Relaxed surfaces of SrCaTl (Pnma)

Miller indices refer to the conventional cell with roughly a = 7.9 Å, b = 5.3 Å, c = 9.8 Å. A slab's termination, or an adsorbate's site, needn't be the most stable one. Unless it was free, the lattice is the bulk crystal's, which may come from another functional.

A (101) slab (8 Ca, 8 Sr and 8 Tl atoms), relaxed in PBEsol with the first 12 atoms held:
24
Lattice="5.3145 0 0 0 12.6755 0 0 0 26.1065" pbc="T T F"
Ca 1.329 11.495 10.512
Tl 3.986 6.046 10.783
Ca 1.329 4.14 11.315
Sr 3.986 1.308 11.728
Sr 1.329 7.931 12.089
Tl 3.986 10.535 12.242
Tl 1.329 2.14 13.864
Sr 3.986 4.745 14.017
Sr 1.329 11.368 14.378
Ca 3.986 8.535 14.792
Tl 1.329 6.629 15.324
Ca 3.986 1.18 15.595
Tl 1.329 9.969 7.826
Sr 3.986 12.386 7.75
Sr 1.329 6.549 8.345
Ca 3.986 3.526 8.698
Tl 1.329 1.709 9.143
Ca 3.986 9.003 9.49
Ca 1.329 3.672 16.617
Tl 3.986 10.966 16.964
Ca 1.329 9.15 17.409
Sr 3.986 6.127 17.761
Tl 3.986 2.707 18.28
Sr 1.329 0.29 18.356

A (210) slab (16 Ca, 16 Sr and 16 Tl atoms), relaxed in PBEsol:
48
Lattice="9.95 0 0 0 13.2152 0 0 0 26.4521" pbc="T T F"
Sr 1.753 5.694 7.866
Sr 3.222 12.302 7.866
Tl 3.569 2.415 8.068
Tl 1.406 9.023 8.068
Ca 0.452 2.142 8.19
Ca 4.523 8.75 8.19
Ca 5.596 4.929 8.665
Ca 9.329 11.536 8.665
Sr 6.703 1.411 9.118
Sr 8.222 8.019 9.118
Tl 8.691 4.643 9.26
Tl 6.234 11.251 9.26
Tl 1.225 0.244 10.612
Tl 3.75 6.852 10.612
Sr 3.059 3.402 11.16
Sr 1.916 10.009 11.16
Ca 0.636 6.324 11.477
Ca 4.339 12.932 11.477
Ca 9.264 2.768 11.721
Ca 5.661 9.376 11.721
Sr 6.743 5.729 12.243
Sr 8.182 12.337 12.243
Tl 6.123 2.269 12.441
Tl 8.802 8.877 12.441
Tl 1.148 4.339 14.011
Tl 3.827 10.946 14.011
Sr 1.768 0.879 14.209
Sr 3.207 7.486 14.209
Ca 4.289 3.839 14.731
Ca 0.686 10.447 14.731
Ca 5.611 0.283 14.975
Ca 9.314 6.891 14.975
Sr 8.034 3.206 15.292
Sr 6.891 9.813 15.292
Tl 6.2 6.363 15.84
Tl 8.725 12.971 15.84
Tl 3.716 1.965 17.192
Tl 1.259 8.572 17.192
Sr 1.728 5.196 17.334
Sr 3.247 11.804 17.334
Ca 0.621 1.679 17.787
Ca 4.354 8.286 17.787
Ca 5.427 4.466 18.262
Ca 9.498 11.073 18.262
Tl 8.544 4.193 18.385
Tl 6.381 10.8 18.385
Sr 6.728 0.914 18.586
Sr 8.197 7.521 18.586

A (100) slab (8 Ca, 8 Sr and 8 Tl atoms), relaxed in PBEsol with the first 10 atoms held:
24
Lattice="5.3145 0 0 0 9.95 0 0 0 30.1354" pbc="T T F"
Tl 1.329 3.797 12.389
Tl 3.986 8.772 12.39
Ca 3.986 5.623 13.152
Sr 3.986 1.847 14.122
Sr 1.329 8.103 14.583
Ca 1.329 4.327 15.553
Tl 1.329 1.178 16.315
Tl 3.986 6.153 16.316
Ca 3.986 9.302 17.079
Sr 3.986 3.128 18.049
Ca 1.329 4.748 7.953
Tl 1.329 1.642 8.814
Ca 3.986 9.524 9.001
Tl 3.986 6.312 9.077
Sr 3.986 3.165 10.266
Sr 1.329 7.067 10.799
Ca 1.329 0.664 11.786
Sr 1.329 6.86 18.465
Ca 1.329 0.742 19.466
Tl 3.986 8.932 20.381
Tl 1.329 3.896 20.48
Ca 3.986 5.714 20.817
Sr 3.986 2.037 21.951
Sr 1.329 8.194 22.293

A (201) slab (12 Ca, 12 Sr and 12 Tl atoms), relaxed in PBEsol with the first 12 atoms held:
36
Lattice="5.3145 0 0 0 21.3934 0 0 0 25.4934" pbc="T T F"
Tl 1.329 14.949 11.352
Ca 3.986 16.928 11.392
Ca 1.329 11.74 11.799
Sr 1.329 19.759 11.813
Tl 1.329 1.816 12.314
Sr 1.329 7.872 12.283
Sr 3.986 4.266 13.211
Tl 3.986 10.322 13.18
Ca 3.986 0.398 13.694
Sr 3.986 13.772 13.681
Ca 1.329 16.604 14.101
Tl 3.986 18.582 14.141
Ca 3.986 4.322 7.815
Ca 1.329 20.795 7.956
Tl 1.329 2.503 8.195
Sr 1.329 7.567 8.283
Sr 1.329 17.078 8.698
Tl 1.329 11.06 8.782
Tl 3.986 19.294 9.261
Sr 3.986 13.449 9.429
Sr 3.986 1.343 10.055
Ca 3.986 9.649 10.098
Tl 3.986 6.43 10.301
Ca 1.329 4.51 10.525
Ca 3.986 7.628 14.968
Tl 1.329 5.708 15.192
Ca 1.329 2.489 15.396
Sr 1.329 10.795 15.439
Sr 1.329 20.083 16.065
Tl 1.329 14.237 16.232
Tl 3.986 1.078 16.711
Sr 3.986 16.453 16.795
Sr 3.986 4.571 17.211
Tl 3.986 9.635 17.299
Ca 3.986 12.736 17.538
Ca 1.329 7.816 17.678

A (112) slab (16 Ca, 16 Sr and 16 Tl atoms), relaxed in PBEsol:
48
Lattice="9.4821 0 0 -3.5248 13.2849 0 0 0 27.0868" pbc="T T F"
Ca 2.405 8.813 7.655
Sr 6.548 5.493 8.046
Tl 0.351 6.443 8.08
Sr 5.143 11.495 8.196
Tl 4.215 3.07 8.333
Ca -0.35 13.258 8.463
Sr 0.643 3.07 8.726
Ca 6.702 1.28 8.948
Sr -1.125 9.278 9.163
Tl 5.049 8.347 9.36
Tl 2.014 11.465 9.467
Ca 3.05 5.751 9.588
Tl 0.557 0.14 10.516
Tl 6.753 3.586 11.093
Ca -0.548 6.026 11.059
Sr 3.568 2.385 11.547
Sr 2.079 8.806 11.662
Ca 5.652 10.354 11.741
Ca -0.386 11.84 11.9
Sr 3.194 13.169 12.274
Sr 5.383 6.492 12.358
Ca -0.089 2.645 12.632
Tl 2.076 5.292 12.692
Tl -1.241 8.737 12.738
Tl 3.673 10.381 14.349
Tl 3.881 0.541 14.395
Ca 6.046 3.188 14.455
Sr -2.95 12.625 14.729
Sr -0.761 5.948 14.813
Ca 2.819 7.277 15.187
Ca 6.262 8.764 15.345
Sr 0.353 10.311 15.424
Sr 2.39 3.447 15.54
Tl 8.686 2.247 15.993
Ca 2.98 13.092 16.028
Tl 5.401 5.693 16.571
Ca 2.907 0.082 17.498
Tl 0.419 7.653 17.62
Tl -2.616 10.771 17.727
Sr 3.558 9.84 17.924
Ca -0.745 4.552 18.138
Sr 5.315 2.763 18.361
Ca 2.782 5.86 18.624
Tl 1.742 2.763 18.754
Sr 6.772 7.623 18.89
Sr 8.891 0.34 19.041
Tl 2.082 12.675 19.006
Ca 0.028 10.305 19.431

A (102) slab (12 Ca, 12 Sr and 12 Tl atoms), relaxed in PBEsol with the first 14 atoms held:
36
Lattice="5.3145 0 0 0 18.5921 0 0 0 27.6854" pbc="T T F"
Sr 1.329 4.531 11.58
Ca 3.986 7.281 11.903
Ca 1.329 10.002 12.093
Sr 3.986 12.753 12.415
Ca 3.986 1.995 12.909
Sr 3.986 16.755 13.435
Tl 1.329 0.373 14.043
Tl 3.986 9.67 14.044
Tl 3.986 4.952 14.155
Tl 1.329 14.247 14.154
Sr 1.329 7.162 14.763
Ca 1.329 3.33 15.289
Sr 1.329 11.164 15.783
Ca 3.986 13.915 16.105
Ca 3.986 0.189 7.907
Ca 1.329 3.106 8.013
Sr 3.986 6.037 8.45
Ca 3.986 13.956 8.683
Sr 3.986 10.061 9.243
Tl 3.986 2.849 9.71
Tl 1.329 12.243 9.815
Tl 1.329 7.637 9.875
Tl 3.986 16.736 10.165
Sr 1.329 0.364 10.652
Ca 1.329 15.184 11.014
Ca 1.329 16.547 16.303
Sr 3.986 0.672 16.666
Ca 3.986 8.372 17.072
Sr 3.986 4.543 18.019
Tl 1.329 6.702 18.025
Tl 1.329 2.106 18.156
Tl 3.986 11.418 18.186
Tl 3.986 16.137 18.372
Sr 1.329 13.729 18.94
Ca 1.329 9.671 19.306
Sr 1.329 17.813 19.799
